Relaxed structures from a DFT study of a neutral Ge atom on Si's site in clean Si(001)-2×1

They can include metastable forms and reference structures, such as a clean host or a free molecule. Learned potentials proposed many of the starting structures, and made any amorphous part.

A slab (GeH32Si223), relaxed in r2SCAN+rVV10 with the first 64 atoms held:
256
Lattice="15.3748 0 0 0 15.3748 0 0 0 32.5" pbc="T T F"
H 1.133 1.922 6
H 2.711 1.922 6
H 4.977 1.922 6
H 6.554 1.922 6
H 8.82 1.922 6
H 10.398 1.922 6
H 12.664 1.922 6
H 14.242 1.922 6
H 1.133 5.766 6
H 2.711 5.766 6
H 4.977 5.766 6
H 6.554 5.766 6
H 8.82 5.766 6
H 10.398 5.766 6
H 12.664 5.766 6
H 14.242 5.766 6
H 1.133 9.609 6
H 2.711 9.609 6
H 4.977 9.609 6
H 6.554 9.609 6
H 8.82 9.609 6
H 10.398 9.609 6
H 12.664 9.609 6
H 14.242 9.609 6
H 1.133 13.453 6
H 2.711 13.453 6
H 4.977 13.453 6
H 6.554 13.453 6
H 8.82 13.453 6
H 10.398 13.453 6
H 12.664 13.453 6
H 14.242 13.453 6
Si 0 1.922 6.968
Si 3.844 1.922 6.968
Si 7.687 1.922 6.968
Si 11.531 1.922 6.968
Si 0 5.766 6.968
Si 3.844 5.766 6.968
Si 7.687 5.766 6.968
Si 11.531 5.766 6.968
Si 0 9.609 6.968
Si 3.844 9.609 6.968
Si 7.687 9.609 6.968
Si 11.531 9.609 6.968
Si 0 13.453 6.968
Si 3.844 13.453 6.968
Si 7.687 13.453 6.968
Si 11.531 13.453 6.968
Si 0 0 8.327
Si 3.844 0 8.327
Si 7.687 0 8.327
Si 11.531 0 8.327
Si 0 3.844 8.327
Si 3.844 3.844 8.327
Si 7.687 3.844 8.327
Si 11.531 3.844 8.327
Si 0 7.687 8.327
Si 3.844 7.687 8.327
Si 7.687 7.687 8.327
Si 11.531 7.687 8.327
Si 0 11.531 8.327
Si 3.844 11.531 8.327
Si 7.687 11.531 8.327
Si 11.531 11.531 8.327
Si 1.922 -0.001 9.68
Si 5.766 0 9.688
Si 9.609 0 9.681
Si 13.453 -0.001 9.688
Si 1.921 3.844 9.68
Si 5.765 3.844 9.688
Si 9.609 3.844 9.681
Si 13.453 3.844 9.688
Si 1.922 7.688 9.68
Si 5.766 7.687 9.688
Si 9.61 7.688 9.681
Si 13.453 7.688 9.688
Si 1.921 11.532 9.68
Si 5.766 11.531 9.688
Si 9.609 11.531 9.681
Si 13.453 11.532 9.688
Si 1.921 1.921 11.034
Si 9.609 1.922 11.036
Si 13.454 1.921 11.048
Si 1.921 5.766 11.035
Si 9.61 5.766 11.036
Si 13.453 5.766 11.05
Si 1.921 9.61 11.034
Si 9.609 9.609 11.036
Si 13.454 9.61 11.048
Si 1.922 13.453 11.036
Si 9.609 13.453 11.036
Si 5.766 1.922 11.05
Si 5.765 5.766 11.05
Si 5.766 9.609 11.05
Si 5.766 13.453 11.051
Si 13.453 13.453 11.05
Si 0.008 1.921 12.402
Si 3.833 1.92 12.399
Si 7.696 1.921 12.402
Si 11.525 1.92 12.399
Si 0.008 5.766 12.402
Si 3.834 5.766 12.401
Si 7.696 5.766 12.401
Si 11.523 5.766 12.401
Si 0.008 9.609 12.402
Si 3.833 9.612 12.399
Si 7.696 9.609 12.402
Si 11.525 9.612 12.399
Si 0.008 13.453 12.402
Si 3.835 13.453 12.402
Si 7.696 13.453 12.403
Si 11.523 13.453 12.402
Si 0.009 -0.001 13.762
Si 3.827 0 13.761
Si 7.696 0 13.762
Si 11.514 0 13.761
Si 0.017 3.843 13.76
Si 3.832 3.841 13.758
Si 7.704 3.844 13.761
Si 11.525 3.841 13.758
Si 0.009 7.688 13.762
Si 3.823 7.691 13.756
Si 7.696 7.686 13.762
Si 11.517 7.691 13.756
Si 0.017 11.531 13.761
Si 3.835 11.531 13.762
Si 7.705 11.531 13.761
Si 11.523 11.531 13.762
Si 1.917 0 15.148
Si 5.76 0 15.094
Si 9.605 0 15.148
Si 13.447 0 15.094
Si 1.925 3.843 15.147
Si 5.767 3.84 15.088
Si 9.618 3.84 15.142
Si 13.459 3.843 15.093
Si 1.917 7.688 15.148
Si 5.755 7.692 15.088
Si 9.61 7.691 15.142
Si 13.448 7.688 15.093
Si 1.926 11.531 15.148
Si 5.772 11.531 15.094
Si 9.614 11.531 15.148
Si 13.459 11.531 15.094
Si 5.765 1.922 16.442
Si 13.453 1.922 16.442
Si 5.737 5.766 16.421
Si 13.456 5.766 16.441
Si 5.765 9.609 16.443
Si 13.453 9.609 16.442
Si 5.766 13.453 16.442
Si 13.453 13.453 16.442
Si 1.922 1.922 16.518
Si 9.609 1.922 16.519
Si 1.918 5.765 16.518
Si 9.635 5.766 16.5
Si 1.922 9.609 16.518
Si 9.609 9.609 16.519
Si 1.923 13.453 16.519
Si 9.609 13.453 16.519
Si 3.883 1.922 17.84
Si 7.647 1.915 17.84
Si 11.571 1.921 17.839
Si 15.335 1.921 17.84
Si 3.876 5.765 17.839
Ge 7.646 5.768 17.84
Si 11.578 5.765 17.84
Si 15.335 5.766 17.84
Si 3.883 9.61 17.84
Si 7.648 9.616 17.841
Si 11.571 9.61 17.839
Si 15.335 9.609 17.84
Si 3.884 13.452 17.84
Si 7.648 13.454 17.84
Si 11.571 13.452 17.84
Si 15.335 13.454 17.84
Si 3.93 -0.001 19.197
Si 11.615 -0.001 19.198
Si 15.342 0 19.201
Si 3.878 3.843 19.2
Si 7.602 3.817 19.217
Si 11.564 3.842 19.2
Si 15.291 3.843 19.198
Si 3.931 7.688 19.196
Si 7.655 7.716 19.222
Si 11.615 7.688 19.198
Si 15.343 7.688 19.201
Si 3.878 11.531 19.201
Si 7.601 11.535 19.198
Si 11.564 11.531 19.201
Si 15.291 11.531 19.198
Si 7.654 15.372 19.201
Si 1.956 0 20.434
Si 9.641 0.001 20.437
Si 1.891 3.844 20.436
Si 9.58 3.839 20.44
Si 1.957 7.688 20.434
Si 9.646 7.694 20.444
Si 1.89 11.532 20.437
Si 9.576 11.532 20.435
Si 5.796 0 20.676
Si 13.483 0 20.676
Si 5.732 3.838 20.681
Si 13.423 3.842 20.675
Si 5.793 7.693 20.682
Si 13.483 7.688 20.675
Si 5.735 11.531 20.676
Si 13.423 11.53 20.675
Si 1.923 1.921 21.769
Si 9.614 1.92 21.775
Si 1.922 5.767 21.768
Si 9.609 5.765 21.768
Si 1.923 9.609 21.769
Si 9.614 9.616 21.777
Si 1.921 13.455 21.77
Si 9.61 13.453 21.768
Si 5.763 1.918 22.083
Si 13.453 1.921 22.08
Si 5.766 5.765 22.079
Si 13.453 5.765 22.078
Si 5.763 9.613 22.084
Si 13.453 9.609 22.08
Si 5.765 13.453 22.079
Si 13.452 13.452 22.079
Si 3.731 1.811 23.319
Si 11.421 1.813 23.324
Si 0.114 2.026 23.316
Si 7.799 2.028 23.317
Si 0.113 5.659 23.316
Si 7.799 5.657 23.315
Si 3.733 5.874 23.314
Si 11.418 5.869 23.316
Si 3.731 9.503 23.319
Si 11.423 9.505 23.326
Si 0.114 9.713 23.317
Si 7.798 9.719 23.318
Si 0.111 13.346 23.318
Si 7.799 13.343 23.315
Si 3.732 13.561 23.316
Si 11.417 13.557 23.317
Si 2.852 3.843 24.05
Si 8.678 7.688 24.05
Si 10.535 3.841 24.058
Si 0.998 7.686 24.056
Si 2.85 11.533 24.052
Si 10.534 11.53 24.063
Si 0.996 15.372 24.057
Si 8.68 15.373 24.051
Si 0.633 3.843 24.77
Si 8.312 3.843 24.776
Si 3.22 7.687 24.777
Si 10.898 7.684 24.772
Si 0.63 11.53 24.772
Si 8.31 11.532 24.781
Si 3.217 15.373 24.779
Si 10.9 15.37 24.776

A slab (GeH32Si223), relaxed in r2SCAN+rVV10 with the first 64 atoms held:
256
Lattice="15.3748 0 0 0 15.3748 0 0 0 32.5" pbc="T T F"
H 1.133 1.922 6
H 2.711 1.922 6
H 4.977 1.922 6
H 6.554 1.922 6
H 8.82 1.922 6
H 10.398 1.922 6
H 12.664 1.922 6
H 14.242 1.922 6
H 1.133 5.766 6
H 2.711 5.766 6
H 4.977 5.766 6
H 6.554 5.766 6
H 8.82 5.766 6
H 10.398 5.766 6
H 12.664 5.766 6
H 14.242 5.766 6
H 1.133 9.609 6
H 2.711 9.609 6
H 4.977 9.609 6
H 6.554 9.609 6
H 8.82 9.609 6
H 10.398 9.609 6
H 12.664 9.609 6
H 14.242 9.609 6
H 1.133 13.453 6
H 2.711 13.453 6
H 4.977 13.453 6
H 6.554 13.453 6
H 8.82 13.453 6
H 10.398 13.453 6
H 12.664 13.453 6
H 14.242 13.453 6
Si 0 1.922 6.968
Si 3.844 1.922 6.968
Si 7.687 1.922 6.968
Si 11.531 1.922 6.968
Si 0 5.766 6.968
Si 3.844 5.766 6.968
Si 7.687 5.766 6.968
Si 11.531 5.766 6.968
Si 0 9.609 6.968
Si 3.844 9.609 6.968
Si 7.687 9.609 6.968
Si 11.531 9.609 6.968
Si 0 13.453 6.968
Si 3.844 13.453 6.968
Si 7.687 13.453 6.968
Si 11.531 13.453 6.968
Si 0 0 8.327
Si 3.844 0 8.327
Si 7.687 0 8.327
Si 11.531 0 8.327
Si 0 3.844 8.327
Si 3.844 3.844 8.327
Si 7.687 3.844 8.327
Si 11.531 3.844 8.327
Si 0 7.687 8.327
Si 3.844 7.687 8.327
Si 7.687 7.687 8.327
Si 11.531 7.687 8.327
Si 0 11.531 8.327
Si 3.844 11.531 8.327
Si 7.687 11.531 8.327
Si 11.531 11.531 8.327
Si 1.921 -0.001 9.68
Si 5.766 0 9.688
Si 9.609 0 9.681
Si 13.453 -0.001 9.688
Si 1.922 3.844 9.68
Si 5.766 3.844 9.688
Si 9.61 3.844 9.681
Si 13.453 3.844 9.688
Si 1.921 7.688 9.68
Si 5.765 7.688 9.688
Si 9.609 7.688 9.681
Si 13.453 7.688 9.688
Si 1.922 11.532 9.68
Si 5.766 11.531 9.688
Si 9.609 11.531 9.681
Si 13.453 11.532 9.688
Si 1.921 1.921 11.034
Si 9.609 1.922 11.036
Si 13.454 1.921 11.048
Si 1.921 5.766 11.036
Si 5.765 5.766 11.05
Si 9.61 5.766 11.036
Si 13.453 5.766 11.049
Si 1.921 9.61 11.034
Si 9.609 9.609 11.036
Si 13.454 9.61 11.048
Si 1.922 13.453 11.036
Si 9.609 13.453 11.036
Si 5.766 1.922 11.05
Si 5.766 9.609 11.05
Si 5.766 13.453 11.05
Si 13.453 13.453 11.05
Si 0.008 1.921 12.402
Si 3.833 1.92 12.399
Si 7.696 1.922 12.402
Si 11.525 1.92 12.399
Si 0.008 5.765 12.402
Si 3.835 5.766 12.401
Si 7.696 5.765 12.401
Si 11.524 5.766 12.401
Si 0.008 9.61 12.402
Si 3.833 9.611 12.399
Si 7.696 9.609 12.402
Si 11.525 9.611 12.399
Si 0.008 13.452 12.402
Si 3.835 13.454 12.402
Si 7.696 13.452 12.402
Si 11.523 13.453 12.402
Si 0.017 -0.001 13.761
Si 3.835 0 13.762
Si 7.705 0 13.761
Si 11.523 0 13.762
Si 0.009 3.843 13.761
Si 3.823 3.841 13.756
Si 7.696 3.844 13.762
Si 11.517 3.841 13.756
Si 0.017 7.688 13.76
Si 3.832 7.691 13.758
Si 7.705 7.686 13.761
Si 11.525 7.691 13.758
Si 0.009 11.531 13.762
Si 3.827 11.532 13.761
Si 7.696 11.531 13.762
Si 11.514 11.531 13.761
Si 1.926 0 15.148
Si 5.772 0 15.094
Si 9.614 0 15.148
Si 13.459 0 15.094
Si 1.917 3.844 15.148
Si 5.755 3.84 15.088
Si 9.61 3.84 15.142
Si 13.448 3.843 15.093
Si 1.925 7.688 15.148
Si 5.767 7.691 15.088
Si 9.619 7.691 15.142
Si 13.459 7.688 15.093
Si 1.917 11.531 15.148
Si 5.76 11.531 15.094
Si 9.605 11.531 15.148
Si 13.447 11.531 15.094
Si 5.765 1.922 16.442
Si 13.453 1.922 16.442
Si 5.737 5.765 16.422
Si 13.456 5.765 16.442
Si 5.765 9.609 16.442
Si 13.453 9.61 16.442
Si 5.766 13.453 16.442
Si 13.453 13.453 16.443
Si 1.922 1.922 16.519
Si 9.609 1.922 16.519
Si 1.918 5.766 16.518
Si 9.635 5.765 16.499
Si 1.922 9.61 16.519
Si 9.609 9.609 16.519
Si 1.923 13.453 16.519
Si 9.609 13.453 16.519
Si 3.883 1.92 17.84
Si 7.648 1.915 17.84
Si 11.572 1.92 17.839
Si 15.335 1.923 17.84
Si 3.876 5.766 17.839
Ge 7.646 5.765 17.84
Si 11.578 5.765 17.84
Si 15.335 5.766 17.841
Si 3.883 9.609 17.84
Si 7.647 9.617 17.84
Si 11.571 9.609 17.839
Si 15.335 9.611 17.84
Si 3.884 13.453 17.84
Si 7.648 13.452 17.84
Si 11.571 13.453 17.84
Si 15.335 13.453 17.84
Si 3.878 0 19.201
Si 11.564 0 19.201
Si 15.291 0.001 19.198
Si 3.931 3.843 19.196
Si 7.655 3.815 19.221
Si 11.616 3.842 19.198
Si 15.342 3.844 19.202
Si 3.878 7.688 19.2
Si 7.602 7.715 19.217
Si 11.564 7.688 19.2
Si 15.291 7.689 19.198
Si 3.93 11.531 19.197
Si 7.654 11.534 19.202
Si 11.615 11.531 19.198
Si 15.342 11.532 19.201
Si 7.602 15.371 19.198
Si 1.89 0 20.437
Si 9.576 -0.001 20.435
Si 1.957 3.844 20.435
Si 9.646 3.836 20.443
Si 1.891 7.689 20.436
Si 9.58 7.691 20.44
Si 1.955 11.532 20.434
Si 9.641 11.53 20.438
Si 5.735 -0.001 20.676
Si 13.423 0.001 20.675
Si 5.793 3.839 20.681
Si 13.483 3.844 20.676
Si 5.732 7.693 20.682
Si 13.423 7.688 20.675
Si 5.796 11.532 20.676
Si 13.483 11.532 20.676
Si 1.923 1.922 21.77
Si 9.614 1.915 21.776
Si 1.923 5.766 21.768
Si 9.609 5.765 21.767
Si 1.922 9.612 21.769
Si 9.614 9.61 21.776
Si 1.921 13.452 21.769
Si 9.61 13.453 21.769
Si 5.764 1.919 22.083
Si 13.453 1.921 22.08
Si 5.767 5.765 22.078
Si 13.452 5.767 22.079
Si 5.763 9.613 22.084
Si 13.453 9.61 22.08
Si 5.765 13.453 22.079
Si 13.452 13.454 22.078
Si 0.113 1.815 23.317
Si 7.799 1.811 23.319
Si 3.732 2.028 23.32
Si 11.422 2.029 23.325
Si 3.734 5.66 23.315
Si 11.416 5.664 23.315
Si 0.113 5.87 23.316
Si 7.8 5.872 23.314
Si 0.114 9.504 23.317
Si 7.798 9.501 23.317
Si 3.731 9.723 23.319
Si 11.421 9.72 23.325
Si 3.732 13.345 23.316
Si 11.417 13.352 23.317
Si 0.112 13.558 23.317
Si 7.798 13.561 23.314
Si 2.854 7.689 24.049
Si 2.85 -0.001 24.052
Si 10.534 0.004 24.062
Si 0.996 3.843 24.053
Si 8.681 3.841 24.052
Si 10.533 7.692 24.06
Si 0.998 11.531 24.058
Si 8.679 11.531 24.051
Si 3.218 3.845 24.774
Si 10.901 3.849 24.774
Si 0.635 7.687 24.769
Si 8.31 7.686 24.777
Si 3.219 11.534 24.781
Si 10.898 11.538 24.776
Si 0.63 15.373 24.772
Si 8.309 15.372 24.781

A slab (GeH32Si223), relaxed in r2SCAN+rVV10 with the first 64 atoms held:
256
Lattice="15.3748 0 0 0 15.3748 0 0 0 32.5" pbc="T T F"
H 1.133 1.922 6
H 2.711 1.922 6
H 4.977 1.922 6
H 6.554 1.922 6
H 8.82 1.922 6
H 10.398 1.922 6
H 12.664 1.922 6
H 14.242 1.922 6
H 1.133 5.766 6
H 2.711 5.766 6
H 4.977 5.766 6
H 6.554 5.766 6
H 8.82 5.766 6
H 10.398 5.766 6
H 12.664 5.766 6
H 14.242 5.766 6
H 1.133 9.609 6
H 2.711 9.609 6
H 4.977 9.609 6
H 6.554 9.609 6
H 8.82 9.609 6
H 10.398 9.609 6
H 12.664 9.609 6
H 14.242 9.609 6
H 1.133 13.453 6
H 2.711 13.453 6
H 4.977 13.453 6
H 6.554 13.453 6
H 8.82 13.453 6
H 10.398 13.453 6
H 12.664 13.453 6
H 14.242 13.453 6
Si 0 1.922 6.968
Si 3.844 1.922 6.968
Si 7.687 1.922 6.968
Si 11.531 1.922 6.968
Si 0 5.766 6.968
Si 3.844 5.766 6.968
Si 7.687 5.766 6.968
Si 11.531 5.766 6.968
Si 0 9.609 6.968
Si 3.844 9.609 6.968
Si 7.687 9.609 6.968
Si 11.531 9.609 6.968
Si 0 13.453 6.968
Si 3.844 13.453 6.968
Si 7.687 13.453 6.968
Si 11.531 13.453 6.968
Si 0 0 8.327
Si 3.844 0 8.327
Si 7.687 0 8.327
Si 11.531 0 8.327
Si 0 3.844 8.327
Si 3.844 3.844 8.327
Si 7.687 3.844 8.327
Si 11.531 3.844 8.327
Si 0 7.687 8.327
Si 3.844 7.687 8.327
Si 7.687 7.687 8.327
Si 11.531 7.687 8.327
Si 0 11.531 8.327
Si 3.844 11.531 8.327
Si 7.687 11.531 8.327
Si 11.531 11.531 8.327
Si 1.922 0 9.681
Si 5.765 0 9.688
Si 9.61 0 9.681
Si 13.453 0 9.688
Si 1.922 3.844 9.681
Si 5.764 3.841 9.686
Si 9.61 3.841 9.679
Si 13.453 3.844 9.689
Si 1.922 7.687 9.681
Si 5.766 7.687 9.689
Si 9.609 7.687 9.681
Si 13.453 7.687 9.689
Si 1.922 11.531 9.681
Si 5.764 11.534 9.686
Si 9.61 11.534 9.679
Si 13.453 11.531 9.689
Si 1.922 1.922 11.036
Si 9.609 1.921 11.037
Si 1.922 5.766 11.037
Si 5.762 5.762 11.046
Si 9.613 5.762 11.032
Si 1.922 9.609 11.037
Si 5.762 9.613 11.046
Si 9.613 9.613 11.032
Si 1.922 13.453 11.036
Si 9.609 13.454 11.037
Si 5.765 1.921 11.051
Si 13.453 1.922 11.051
Si 13.453 5.766 11.051
Si 13.453 9.609 11.051
Si 5.765 13.454 11.051
Si 13.453 13.453 11.051
Si 0.008 1.921 12.403
Si 3.835 1.922 12.403
Si 7.696 1.917 12.403
Si 11.523 1.922 12.403
Si 7.696 5.739 12.385
Si 0.009 5.766 12.403
Si 3.835 5.765 12.404
Si 11.523 5.765 12.404
Si 0.008 9.609 12.403
Si 3.835 9.61 12.404
Si 7.696 9.635 12.385
Si 11.523 9.61 12.404
Si 0.009 13.453 12.403
Si 3.835 13.453 12.403
Si 7.696 13.457 12.403
Si 11.523 13.453 12.403
Si 0.009 0 13.763
Si 3.827 0 13.762
Si 7.696 0 13.764
Si 11.514 0 13.762
Si 0.017 3.843 13.762
Si 3.834 3.843 13.763
Si 7.705 3.836 13.762
Si 11.523 3.843 13.763
Si 0.009 7.687 13.764
Si 3.82 7.688 13.762
Ge 7.697 7.687 13.765
Si 11.521 7.688 13.763
Si 0.017 11.531 13.762
Si 3.834 11.532 13.763
Si 7.705 11.537 13.762
Si 11.523 11.532 13.763
Si 1.917 0 15.149
Si 5.759 0 15.095
Si 9.605 0 15.149
Si 13.447 0 15.095
Si 1.926 3.844 15.149
Si 5.771 3.844 15.095
Si 9.615 3.844 15.149
Si 13.46 3.844 15.095
Si 5.732 7.687 15.116
Si 13.451 7.687 15.096
Si 1.926 11.531 15.149
Si 5.771 11.531 15.095
Si 9.615 11.531 15.149
Si 13.459 11.531 15.095
Si 1.914 7.688 15.15
Si 9.633 7.687 15.17
Si 5.765 1.922 16.444
Si 13.453 1.922 16.443
Si 5.761 5.762 16.449
Si 13.454 5.765 16.444
Si 13.454 9.61 16.444
Si 5.765 13.453 16.443
Si 13.453 13.453 16.443
Si 1.922 1.922 16.52
Si 9.61 1.922 16.52
Si 1.922 5.765 16.521
Si 9.614 5.761 16.526
Si 1.922 9.61 16.521
Si 5.76 9.613 16.45
Si 9.614 9.613 16.526
Si 1.922 13.453 16.52
Si 9.61 13.453 16.52
Si 3.883 1.922 17.841
Si 7.648 1.922 17.84
Si 11.571 1.922 17.841
Si 15.335 1.921 17.841
Si 3.88 5.761 17.846
Si 7.648 5.767 17.841
Si 11.575 5.761 17.846
Si 15.335 5.766 17.842
Si 3.88 9.613 17.847
Si 7.648 9.608 17.841
Si 11.575 9.613 17.846
Si 15.335 9.61 17.842
Si 3.883 13.452 17.841
Si 7.648 13.454 17.84
Si 11.571 13.452 17.841
Si 15.335 13.454 17.841
Si 3.929 0 19.198
Si 7.654 0 19.201
Si 11.616 -0.001 19.198
Si 15.342 0 19.202
Si 3.875 3.841 19.206
Si 7.602 3.844 19.198
Si 11.566 3.841 19.205
Si 15.29 3.844 19.199
Si 3.928 7.687 19.199
Si 7.654 7.687 19.202
Si 11.617 7.687 19.199
Si 15.342 7.688 19.202
Si 3.874 11.534 19.206
Si 7.602 11.531 19.197
Si 11.566 11.533 19.205
Si 15.289 11.533 19.199
Si 1.955 0.002 20.437
Si 9.642 -0.001 20.436
Si 1.887 3.844 20.438
Si 9.576 3.842 20.436
Si 1.955 7.689 20.437
Si 9.643 7.686 20.436
Si 1.886 11.535 20.439
Si 9.576 11.53 20.436
Si 5.796 0.001 20.676
Si 13.483 0 20.676
Si 5.736 3.843 20.677
Si 13.424 3.842 20.678
Si 5.796 7.687 20.676
Si 13.484 7.688 20.677
Si 5.736 11.532 20.676
Si 13.424 11.532 20.679
Si 1.921 1.923 21.771
Si 9.609 1.921 21.77
Si 1.921 5.767 21.77
Si 9.609 5.764 21.77
Si 1.921 9.612 21.77
Si 9.609 9.608 21.769
Si 1.92 13.456 21.773
Si 9.608 13.452 21.769
Si 5.766 1.922 22.08
Si 13.454 1.921 22.08
Si 5.766 5.765 22.08
Si 13.453 5.766 22.08
Si 5.766 9.609 22.078
Si 13.453 9.61 22.08
Si 5.765 13.453 22.08
Si 13.454 13.454 22.081
Si 3.733 1.815 23.318
Si 11.42 1.816 23.316
Si 0.112 2.026 23.318
Si 7.799 2.029 23.318
Si 0.111 5.657 23.318
Si 7.799 5.657 23.317
Si 3.732 5.872 23.316
Si 11.42 5.875 23.317
Si 3.732 9.503 23.316
Si 11.419 9.504 23.316
Si 0.112 9.715 23.318
Si 7.799 9.716 23.316
Si 0.11 13.344 23.322
Si 7.799 13.346 23.317
Si 3.733 13.561 23.318
Si 11.419 13.562 23.316
Si 10.533 11.533 24.049
Si 8.684 0 24.051
Si 2.846 3.843 24.051
Si 10.538 3.846 24.052
Si 0.995 7.685 24.051
Si 8.681 7.687 24.052
Si 2.848 11.532 24.052
Si 0.994 15.372 24.056
Si 3.216 0 24.777
Si 10.904 0.002 24.774
Si 0.626 3.842 24.777
Si 8.317 3.843 24.776
Si 3.216 7.687 24.773
Si 10.902 7.69 24.775
Si 0.628 11.529 24.779
Si 8.314 11.531 24.775
